Relaxed surfaces of BaClTe (Cmce)

Miller indices refer to the conventional cell with roughly a = 16.2 Å, b = 7.2 Å, c = 7.2 Å. A slab's termination, or an adsorbate's site, needn't be the most stable one. Unless it was free, the lattice is the bulk crystal's, which may come from another functional.

A (311) slab (12 Ba, 12 Cl and 12 Te atoms), relaxed in r2SCAN+rVV10:
36
Lattice="10.2807 0 0 -2.5635 11.1664 0 0 0 25.2581" pbc="T T F"
Te 7.696 5.1 7.85
Cl 0.01 10.449 7.886
Cl 5.149 10.452 7.981
Te 4.014 4.08 8.809
Ba -0.088 7.375 8.807
Ba 5.25 7.42 8.807
Te 1.229 4.04 8.981
Ba 0.017 0.667 9.149
Ba 5.127 0.618 9.178
Cl 2.55 8.632 9.776
Te 7.771 3.162 9.857
Cl 7.759 8.818 9.945
Te 2.514 1.462 11.589
Cl -0.05 6.985 11.811
Cl 5.185 7.036 11.77
Ba 5.127 3.895 12.181
Ba 0.009 3.914 12.315
Te 6.308 0.487 12.645
Te 9.099 0.549 12.613
Ba 2.554 8.289 12.943
Ba 7.717 8.308 13.077
Cl 2.613 5.218 13.447
Cl 7.659 5.167 13.488
Te 0.05 10.741 13.669
Cl 5.085 3.384 15.313
Te 5.073 9.04 15.401
Cl 0.013 3.571 15.482
Ba 0 0.418 16.08
Ba 5.11 0.369 16.109
Te 1.334 8.163 16.277
Te -1.45 8.123 16.449
Ba 2.652 4.827 16.451
Ba 7.594 4.783 16.451
Cl 7.695 1.75 17.277
Cl 2.553 1.753 17.372
Te 5.148 7.103 17.408

A (111) slab (12 Ba, 12 Cl and 12 Te atoms), relaxed in r2SCAN+rVV10 with the first 14 atoms held:
36
Lattice="8.8578 0 0 -2.9856 9.8376 0 0 0 30.4961" pbc="T T F"
Te 4.785 2.685 12.799
Te 3.974 5.359 12.798
Cl -0.033 2.656 13.997
Cl -1.559 7.623 14.05
Te 2.481 8.818 14.131
Ba 2.31 0.711 14.56
Ba 0.818 5.629 14.56
Ba 6.448 1.966 15.936
Ba 4.955 6.885 15.936
Te 3.292 3.696 16.365
Cl 7.332 4.891 16.446
Cl 8.792 0.021 16.499
Te 1.799 7.155 17.698
Te 0.988 9.83 17.697
Te 6.334 2.402 7.779
Cl -0.014 8.082 9.048
Cl 1.407 3.18 9.097
Te 5.368 4.495 9.321
Ba 3.716 1.272 9.683
Ba 2.179 6.006 9.725
Ba 7.878 2.49 10.938
Ba 6.539 7.361 11.05
Te 3.283 9.064 11.408
Cl 1.382 0.449 11.562
Cl -0.079 5.395 11.643
Cl 7.376 2.228 18.934
Cl 5.852 7.119 18.853
Te 2.49 3.451 19.088
Ba -0.766 5.153 19.447
Ba 0.881 0.187 19.558
Ba 5.043 1.405 20.813
Ba 3.594 6.508 20.771
Te 0.405 8.019 21.175
Cl 5.787 4.433 21.449
Cl 4.366 9.334 21.399
Te 2.424 0.274 22.717

A (310) slab (12 Ba, 12 Cl and 12 Te atoms), relaxed in r2SCAN+rVV10:
36
Lattice="7.2664 0 0 0 13.5736 0 0 0 27.7951" pbc="T T F"
Te 4.601 0.074 7.762
Ba 3.741 3.399 8.425
Cl 1.857 5.775 8.41
Cl 5.49 5.877 8.375
Ba 3.587 8.264 8.939
Te 2.915 11.868 9.096
Te 6.133 10.285 10.13
Ba 7.179 0.08 10.235
Cl 1.736 2.71 10.554
Cl 5.513 2.901 10.746
Ba 0.036 5.443 10.923
Te 1.034 8.901 11.25
Te 4.536 7.479 12.222
Ba 3.623 10.998 12.52
Cl 1.772 13.46 12.801
Cl 5.437 13.523 12.761
Ba 3.589 2.404 13.18
Te 2.615 5.829 13.425
Te 6.249 4.628 14.37
Ba 7.222 8.053 14.615
Cl 1.804 10.508 15.034
Cl 5.405 10.57 14.994
Ba 7.256 13.032 15.275
Te 0.903 2.978 15.573
Te 4.668 1.556 16.545
Ba 3.669 5.014 16.872
Cl 1.88 7.556 17.049
Cl 5.37 7.747 17.241
Ba 3.546 10.377 17.56
Te 2.5 0.172 17.665
Te 6.548 12.163 18.699
Ba 7.22 2.193 18.856
Cl 1.857 4.58 19.42
Cl 5.49 4.682 19.385
Ba 0.107 7.058 19.37
Te 0.968 10.383 20.033

A (111) slab (12 Ba, 12 Cl and 12 Te atoms), relaxed in r2SCAN+rVV10:
36
Lattice="8.8578 0 0 -2.9856 9.8376 0 0 0 29.119" pbc="T T F"
Te 6.003 4.625 7.988
Ba -1.043 7.62 8.216
Cl 2.354 0.81 8.27
Ba 0.174 2.968 8.392
Cl 1.332 5.754 8.398
Te 4.761 7.968 9.608
Te 6.959 0.768 9.934
Te 5.697 4.267 10.744
Cl 0.004 8.026 10.946
Cl 1.505 3.222 11.06
Ba 3.784 1.177 11.26
Ba 2.408 6.13 11.427
Ba 6.363 7.362 12.811
Ba 7.992 2.396 12.901
Te 3.239 9.205 13.228
Cl 1.518 0.404 13.293
Cl -0.103 5.426 13.301
Te 4.799 2.695 14.415
Te 3.96 5.349 14.704
Cl 0.004 2.619 15.818
Cl -1.617 7.64 15.826
Te 2.534 8.677 15.891
Ba 0.766 5.648 16.218
Ba 2.395 0.682 16.308
Ba 6.35 1.914 17.692
Ba 4.975 6.867 17.859
Cl 7.254 4.822 18.059
Cl 8.755 0.018 18.173
Te 3.062 3.777 18.375
Te 1.8 7.276 19.185
Te 3.997 0.076 19.511
Cl 7.427 2.29 20.721
Ba -0.274 5.076 20.727
Cl 6.404 7.234 20.849
Ba 0.943 0.424 20.903
Te 2.756 3.419 21.131

A (100) slab (8 Ba, 8 Cl and 8 Te atoms), relaxed in r2SCAN+rVV10:
24
Lattice="7.2664 0 0 0 7.2727 0 0 0 31.9539" pbc="T T F"
Cl 5.282 1.979 8.176
Cl 1.985 5.293 8.176
Ba 3.633 0 9.668
Ba 0 3.636 9.654
Te 2.635 2.652 11.869
Te 4.632 4.621 11.869
Te 6.287 0.994 11.99
Te 0.979 6.279 11.99
Ba 3.633 0 14.195
Ba 0 3.636 14.214
Cl 1.824 1.779 15.956
Cl 5.442 1.857 15.998
Cl 1.824 5.415 15.998
Cl 5.442 5.494 15.956
Ba 0 0 17.74
Ba 3.633 3.636 17.758
Te 0.979 2.642 19.964
Te 6.287 4.63 19.964
Te 4.632 0.984 20.085
Te 2.635 6.288 20.085
Ba 0 0 22.3
Ba 3.633 3.636 22.286
Cl 1.985 1.657 23.778
Cl 5.282 5.616 23.778

A (311) slab (20 Ba, 20 Cl and 20 Te atoms), relaxed in r2SCAN+rVV10 with the first 22 atoms held:
60
Lattice="10.2807 0 0 -2.5635 11.1664 0 0 0 32.6944" pbc="T T F"
Ba 2.568 8.269 12.921
Ba 7.708 8.269 12.921
Cl 2.594 5.233 13.538
Cl 7.678 5.195 13.579
Te -0.001 10.719 13.64
Te 5.136 9.1 15.336
Cl 5.106 3.42 15.438
Cl 0.021 3.459 15.397
Ba -0.009 0.384 16.055
Ba 5.131 0.384 16.055
Te -1.402 8.135 16.347
Te 1.393 8.135 16.348
Ba 2.563 4.719 16.64
Ba 7.704 4.719 16.64
Cl 2.533 1.645 17.297
Cl 7.73 1.684 17.256
Te 5.135 7.17 17.358
Te -0.008 5.551 19.054
Cl 2.594 11.075 19.116
Cl 7.678 11.037 19.156
Ba 2.563 8.001 19.773
Ba 7.704 8.001 19.773
Te 7.734 5.104 7.819
Cl 0.003 10.472 7.861
Cl 5.152 10.437 7.95
Ba -0.076 7.401 8.755
Ba 5.238 7.372 8.756
Te 3.973 4.03 8.942
Te 1.185 4.079 8.917
Ba 5.135 0.617 9.149
Ba -0.001 0.698 9.134
Cl 2.561 8.623 9.758
Te 7.702 3.192 9.855
Cl 7.743 8.811 9.858
Te 2.571 1.452 11.58
Cl 5.167 7.014 11.727
Cl -0.029 6.979 11.763
Ba 0.006 3.91 12.302
Ba 5.128 3.904 12.311
Te 6.306 0.495 12.56
Te 9.096 0.51 12.565
Te 3.739 4.594 20.13
Te 6.529 4.609 20.135
Ba 2.548 1.194 20.392
Ba 7.707 1.199 20.383
Cl 0.02 9.291 20.932
Cl 5.104 9.256 20.967
Te -0.017 3.652 21.114
Te 5.133 1.911 22.839
Cl 2.529 7.459 22.837
Cl 7.711 7.647 22.936
Ba 7.7 4.486 23.545
Ba 2.555 4.406 23.56
Te 1.369 1.024 23.777
Te 8.862 1.073 23.752
Ba 0.067 8.869 23.939
Ba 5.034 8.898 23.939
Cl 5.119 5.833 24.744
Cl -0.012 5.798 24.833
Te 5.102 0 24.876
